Relaxed point defects in LiMoO2 (P-1)

Each is one defect in a periodic cell, named by the atoms that it adds and removes. Nearby atoms may have rearranged, and its site needn't be the most stable one. Unless it was free, the lattice is the bulk crystal's, which may come from another functional.

One interstitial H atom (HLi24Mo24O48, charge -1), loosely relaxed in r2SCAN:
97
Lattice="-8.4976 5.0201 -0.0371 7.0247 5.8033 -5.221 -1.3871 -9.1095 -5.1849" pbc="T T T"
O 2.793 -1.566 -9.307
O 0.01 -1.713 -9.204
O 1.267 0.828 -9.178
O -2.816 3.29 -9.234
O 4.202 -4.079 -9.062
O -1.425 0.838 -8.948
H 2.786 1.778 -8.342
Mo -1.526 -2.255 -7.851
Mo 1.339 2.672 -7.878
Mo -4.138 -2.305 -7.828
Mo 1.521 -2.317 -7.829
Mo 4.129 -2.27 -7.844
Mo 0.072 -0.167 -7.803
Mo -5.573 -0.139 -7.809
Mo -2.965 -0.084 -7.833
Mo 2.697 -0.064 -7.804
Mo -1.333 2.654 -7.845
Mo -2.751 4.817 -7.818
Mo -0.145 4.86 -7.828
O -0.032 -3.256 -6.701
O -5.687 -3.239 -6.714
O -2.89 1.724 -6.71
O -0.067 6.677 -6.705
O -2.809 -3.342 -6.574
O 2.841 -3.35 -6.562
O 0.011 1.614 -6.585
O 5.646 1.607 -6.582
O 1.367 4.211 -6.466
O 1.384 -5.711 -6.412
O -4.235 -0.814 -6.36
O -1.476 -0.716 -6.443
O 4.2 -0.746 -6.431
O 2.806 1.658 -6.409
O 4.207 4.098 -6.36
O -1.384 -5.834 -6.321
O 1.411 -0.851 -6.347
O -1.412 4.113 -6.349
Li -5.64 -6.584 -5.201
Li -2.809 -6.593 -5.185
Li -7.065 -4.103 -5.222
Li -4.263 -4.067 -5.232
Li -1.419 -4.133 -5.185
Li 1.418 -4.129 -5.198
Li -8.47 -1.61 -5.219
Li -5.659 -1.595 -5.224
Li -2.82 -1.605 -5.228
Li -0.012 -1.639 -5.209
Li 2.821 -1.639 -5.214
Li -4.245 0.874 -5.227
Li -1.422 0.859 -5.226
Li 1.434 0.862 -5.225
Li 4.165 0.854 -5.224
Li -0.014 3.316 -5.245
Li 2.799 3.266 -5.24
Li 5.612 3.298 -5.236
Li -2.855 3.356 -5.238
Li -1.454 5.833 -5.249
Li 1.372 5.819 -5.246
Li 4.192 5.823 -5.236
Li -0.048 8.309 -5.25
O -7.052 -2.417 -4.103
O -4.211 -2.355 -4.123
O -1.442 -2.441 -4.095
O -4.281 2.576 -4.109
O 1.361 2.559 -4.082
O -1.48 7.544 -4.128
O -1.395 2.434 -4.003
O -7.039 2.479 -4.04
O -4.238 7.435 -4.018
O -8.478 0.09 -3.872
O -2.85 0.088 -3.864
O -0.053 5.05 -3.875
O -2.69 -5.052 -3.76
O 2.791 0.056 -3.837
O -5.633 0.017 -3.728
O 0.019 -0.02 -3.721
O -2.822 4.981 -3.744
O 2.823 4.962 -3.732
Mo -2.939 1.88 -2.652
Mo -2.75 -3.215 -2.605
Mo -0.068 -3.113 -2.634
Mo -4.14 -1.011 -2.594
Mo -1.526 -0.975 -2.609
Mo -5.567 1.823 -2.635
Mo 0.092 1.798 -2.616
Mo 2.711 1.864 -2.638
Mo -6.989 3.988 -2.609
Mo -4.373 4.046 -2.624
Mo -1.339 3.967 -2.594
Mo 1.276 4.031 -2.61
O -1.452 0.857 -1.501
O -4.227 0.799 -1.369
O -7.071 5.796 -1.394
O -0.032 -1.594 -1.22
O -5.66 3.291 -1.156
O -2.877 3.42 -1.245
Li -0.008 -0.002 -0.007

One interstitial H atom (HLi24Mo24O48, atomic moments summing to 0.9 μB), loosely relaxed in r2SCAN:
97
Lattice="-8.4976 5.0201 -0.0371 7.0247 5.8033 -5.221 -1.3871 -9.1095 -5.1849" pbc="T T T"
O 2.782 -1.591 -9.306
O 0.009 -1.707 -9.206
O 5.636 -1.711 -9.215
O 1.321 0.903 -9.102
O 4.21 -4.083 -9.031
O -1.437 0.839 -8.959
Mo -1.369 2.664 -7.873
Mo 1.198 2.722 -7.887
Mo -4.131 -2.306 -7.809
Mo -1.525 -2.257 -7.844
Mo 1.502 -2.338 -7.822
Mo 4.121 -2.267 -7.84
Mo 0.052 -0.173 -7.799
Mo -5.569 -0.141 -7.787
Mo -2.96 -0.087 -7.808
Mo 2.654 -0.119 -7.833
Mo -2.759 4.841 -7.838
Mo -0.161 4.895 -7.849
Mo 4.235 2.601 -7.664
O 2.502 1.671 -6.796
O -0.037 -3.264 -6.694
O -5.684 -3.237 -6.702
O -2.895 1.737 -6.717
O -2.586 6.608 -6.7
O -0.007 6.709 -6.73
O -2.804 -3.341 -6.554
O -0.069 1.642 -6.605
O -5.657 1.667 -6.59
O 1.329 4.242 -6.457
O 1.378 -5.707 -6.414
O -1.47 -0.737 -6.423
O 4.18 -0.692 -6.444
O -1.433 4.13 -6.381
O -1.389 -5.828 -6.327
O 1.4 -0.861 -6.348
O -4.228 -0.841 -6.321
O 4.216 4.233 -6.303
H 4.169 2.063 -6.113
Li -2.823 3.294 -5.276
Li 1.352 5.857 -5.272
Li -2.808 -6.64 -5.217
Li 0.003 -6.598 -5.2
Li -9.869 -4.088 -5.22
Li -7.05 -4.086 -5.238
Li -4.217 -4.133 -5.166
Li -1.431 -4.129 -5.161
Li 1.407 -4.117 -5.221
Li -2.829 -1.67 -5.174
Li 2.829 -1.652 -5.233
Li -5.683 -1.589 -5.224
Li -0.022 -1.646 -5.222
Li -1.426 0.849 -5.225
Li -4.252 0.863 -5.223
Li 1.411 0.857 -5.233
Li -0.028 3.332 -5.246
Li 2.79 3.424 -5.168
Li 5.629 3.354 -5.2
Li -1.407 5.837 -5.238
Li 4.206 5.857 -5.215
Li -0.042 8.339 -5.239
Li -4.17 5.677 -5.052
O -7.121 -2.363 -4.134
O -7.004 2.504 -4.061
O -4.252 2.596 -4.12
O 1.378 2.555 -4.098
O -1.48 7.551 -4.11
O -1.417 -2.477 -4.025
O -1.386 2.439 -4.012
O -4.228 7.432 -4.002
O 0.01 -4.888 -3.854
O -4.21 -2.573 -3.929
O -2.851 0.069 -3.855
O 2.814 0.069 -3.853
O -0.052 5.055 -3.88
O -2.812 4.994 -3.754
O -2.808 -4.97 -3.662
O -5.617 0.01 -3.744
O 0.025 -0.023 -3.717
O 2.829 4.949 -3.73
Mo -5.531 1.836 -2.651
Mo -2.918 1.887 -2.659
Mo 0.034 -3.07 -2.646
Mo -4.146 -1 -2.576
Mo -1.523 -0.973 -2.592
Mo 0.1 1.802 -2.624
Mo 2.717 1.868 -2.635
Mo -6.968 4.014 -2.613
Mo -1.334 3.973 -2.597
Mo 1.277 4.033 -2.616
Mo -4.347 4.057 -2.623
O -1.44 0.87 -1.512
O -4.219 0.816 -1.387
O -7.066 5.802 -1.4
O -8.497 3.448 -1.253
O -5.636 3.306 -1.161
O -2.868 3.414 -1.241
Li -4.256 2.518 -0.022

One interstitial H atom (HLi52Mo52O104, charge +1), loosely relaxed in r2SCAN:
209
Lattice="-9.9276 5.877 -5.2586 4.1779 10.7988 -5.2455 -2.8171 -8.2525 -10.4064" pbc="T T T"
O -7.111 7.549 -19.405
Mo -9.84 4.397 -18.297
Mo -7.23 4.456 -18.322
Mo -5.628 6.528 -18.26
Mo -8.665 6.617 -18.293
Mo -7.046 9.368 -18.305
O -5.741 3.443 -17.165
O -8.585 8.439 -17.187
O -5.7 8.342 -17.056
O -8.51 3.372 -17.041
O -9.975 1.019 -16.895
O -7.168 5.985 -16.908
O -4.289 5.835 -16.798
O -7.137 10.845 -16.825
Li -11.34 0.107 -15.677
Li -8.517 0.098 -15.673
Li -1.466 2.549 -15.658
Li -9.927 2.595 -15.677
Li -7.119 2.576 -15.672
Li -4.285 2.562 -15.665
Li -5.729 5.001 -15.703
Li -2.885 5.044 -15.67
Li -8.541 5.077 -15.682
Li -7.214 7.574 -15.706
Li -5.741 10.052 -15.691
Li -4.555 7.384 -15.556
O -7.143 4.287 -14.552
O -4.314 9.253 -14.592
O -9.944 -0.678 -14.537
O -4.288 -0.703 -14.526
O -9.908 4.172 -14.457
O -1.485 4.263 -14.539
O -7.102 9.142 -14.476
O -7.057 -0.821 -14.432
O -4.257 4.147 -14.446
O -8.518 -3.171 -14.275
O -5.715 1.797 -14.304
O -0.066 1.77 -14.287
O -8.568 6.79 -14.329
O -2.915 6.766 -14.329
O -5.759 11.762 -14.344
O -8.489 1.72 -14.174
O -2.839 1.696 -14.162
O -5.696 6.683 -14.186
Mo -8.618 -1.352 -13.094
Mo -5.544 -1.437 -13.061
Mo -2.944 -1.395 -13.07
Mo -10.043 0.801 -13.056
Mo -8.413 3.543 -13.074
Mo -2.762 3.514 -13.062
Mo -5.801 3.602 -13.096
Mo -0.147 3.573 -13.082
Mo -1.584 5.736 -13.055
Mo -7.242 5.762 -13.069
Mo -5.612 8.512 -13.091
Mo -8.646 8.596 -13.121
Mo -2.994 8.57 -13.114
Mo -7.045 10.675 -13.064
Mo -4.431 10.737 -13.083
Mo -5.842 13.566 -13.133
Mo -7.194 -4.235 -13.034
Mo -6.999 0.716 -13.029
Mo -1.349 0.683 -13.01
Mo -4.382 0.779 -13.045
Mo -4.197 5.676 -13.034
O -9.964 2.61 -11.953
O -7.155 7.584 -11.973
O -1.509 7.557 -11.964
O -4.355 12.549 -11.982
O -7.112 -2.389 -11.877
O -1.465 -2.405 -11.919
O -4.311 2.587 -11.943
O -7.125 12.477 -11.858
O -4.236 -2.479 -11.793
O -7.082 2.514 -11.816
O -1.431 2.489 -11.806
O -4.277 7.484 -11.837
O -2.891 0.138 -11.66
O -8.546 0.171 -11.673
O -5.741 5.133 -11.687
O -0.091 5.108 -11.676
O -2.937 10.097 -11.704
O -5.785 15.095 -11.722
O -5.701 -4.837 -11.648
O -5.659 0.022 -11.567
O -0.008 -0.005 -11.555
O -8.511 5.015 -11.591
O -2.857 4.991 -11.582
O -5.702 9.983 -11.612
O -2.814 -4.976 -11.541
H -7.09 -2.336 -10.906
Li -8.56 1.803 -10.486
Li -5.639 1.785 -10.472
Li -7.108 4.235 -10.455
Li -9.939 4.251 -10.462
Li -8.532 6.723 -10.472
Li -5.707 6.712 -10.467
Li -2.882 6.699 -10.46
Li -0.059 6.685 -10.453
Li -7.129 9.207 -10.481
Li -4.304 9.193 -10.475
Li -1.481 9.18 -10.468
Li -5.728 11.69 -10.489
Li -2.904 11.676 -10.484
Li -4.327 14.174 -10.496
Li -5.743 16.665 -10.504
Li -4.213 -5.821 -10.434
Li -2.769 -3.259 -10.44
Li -4.26 -0.769 -10.434
Li -1.432 -0.778 -10.427
Li -2.851 1.715 -10.436
Li -0.047 1.701 -10.432
Li -4.28 4.225 -10.446
Li -1.459 4.202 -10.444
Li 1.362 4.195 -10.437
Li 2.759 6.675 -10.443
Li -5.401 -3.416 -10.287
Li -7.116 -0.414 -10.316
O -8.555 8.429 -9.356
O -5.752 13.398 -9.369
O -2.861 -1.565 -9.309
O -5.708 3.44 -9.329
O -0.06 3.408 -9.319
O -2.906 8.403 -9.344
O -2.868 13.256 -9.264
O -2.78 -6.68 -9.187
O -5.64 -1.688 -9.234
O -8.475 3.324 -9.236
O -2.827 3.293 -9.222
O -5.673 8.288 -9.25
O -0.021 8.263 -9.239
O -1.439 -4.06 -9.056
O -4.291 0.939 -9.084
O -7.135 5.937 -9.102
O -1.485 5.909 -9.093
O -4.332 10.906 -9.118
O -7.057 0.884 -8.95
O -4.255 5.836 -8.964
O 1.397 5.81 -8.956
O -7.102 10.832 -8.99
O -1.45 10.807 -8.979
O -4.202 -4.138 -8.936
O -1.409 0.839 -8.942
Mo -6.983 2.691 -7.851
Mo -4.37 2.743 -7.873
Mo 1.472 7.628 -7.854
Mo -7.215 7.74 -7.9
Mo -4.18 7.653 -7.865
Mo -1.564 7.712 -7.888
Mo -3.001 9.875 -7.861
Mo -1.382 12.613 -7.878
Mo -2.722 -5.146 -7.777
Mo -4.135 -2.311 -7.829
Mo -1.523 -2.251 -7.85
Mo 0.079 -0.17 -7.789
Mo -5.569 -0.149 -7.804
Mo -2.958 -0.087 -7.826
Mo -1.332 2.659 -7.84
Mo -8.419 4.85 -7.824
Mo -2.767 4.824 -7.811
Mo -5.804 4.91 -7.844
Mo -0.154 4.881 -7.835
Mo -5.614 9.817 -7.84
Mo 0.037 9.791 -7.826
O -2.883 1.728 -6.723
O -5.73 6.728 -6.743
O -0.078 6.7 -6.735
O -2.809 -3.339 -6.576
O -0.001 1.631 -6.585
O -5.653 1.65 -6.598
O -2.847 6.628 -6.606
O -8.5 6.655 -6.618
O -0.045 11.594 -6.618
O 1.342 4.249 -6.454
O -4.31 4.272 -6.46
O -1.506 9.242 -6.477
O -4.234 -0.84 -6.351
O -1.467 -0.72 -6.442
O -1.426 4.132 -6.356
O -7.079 4.16 -6.366
O -4.274 9.129 -6.383
O 1.377 9.101 -6.37
Li -7.101 5.862 -5.255
Li -2.874 8.337 -5.26
Li -0.046 8.321 -5.253
Li -2.833 -1.627 -5.214
Li -4.255 0.865 -5.231
Li -1.43 0.858 -5.222
Li -0.026 3.341 -5.23
Li -5.68 3.363 -5.244
Li -2.851 3.352 -5.237
Li -1.447 5.837 -5.246
Li 1.375 5.826 -5.237
Li -4.276 5.852 -5.246
Li 2.776 8.309 -5.243
O -1.432 -2.418 -4.085
O -4.28 2.571 -4.106
O -1.396 2.435 -4.002
O 1.408 7.404 -4.012
O -2.858 0.084 -3.857
O -0.056 5.055 -3.869
O 0.022 -0.015 -3.718
O -2.83 4.981 -3.728
Mo -2.934 1.878 -2.653
Mo -1.527 -0.947 -2.601
Mo 0.099 1.802 -2.621
Mo -1.335 3.964 -2.594
Mo 1.278 4.025 -2.616
O -1.453 0.874 -1.498
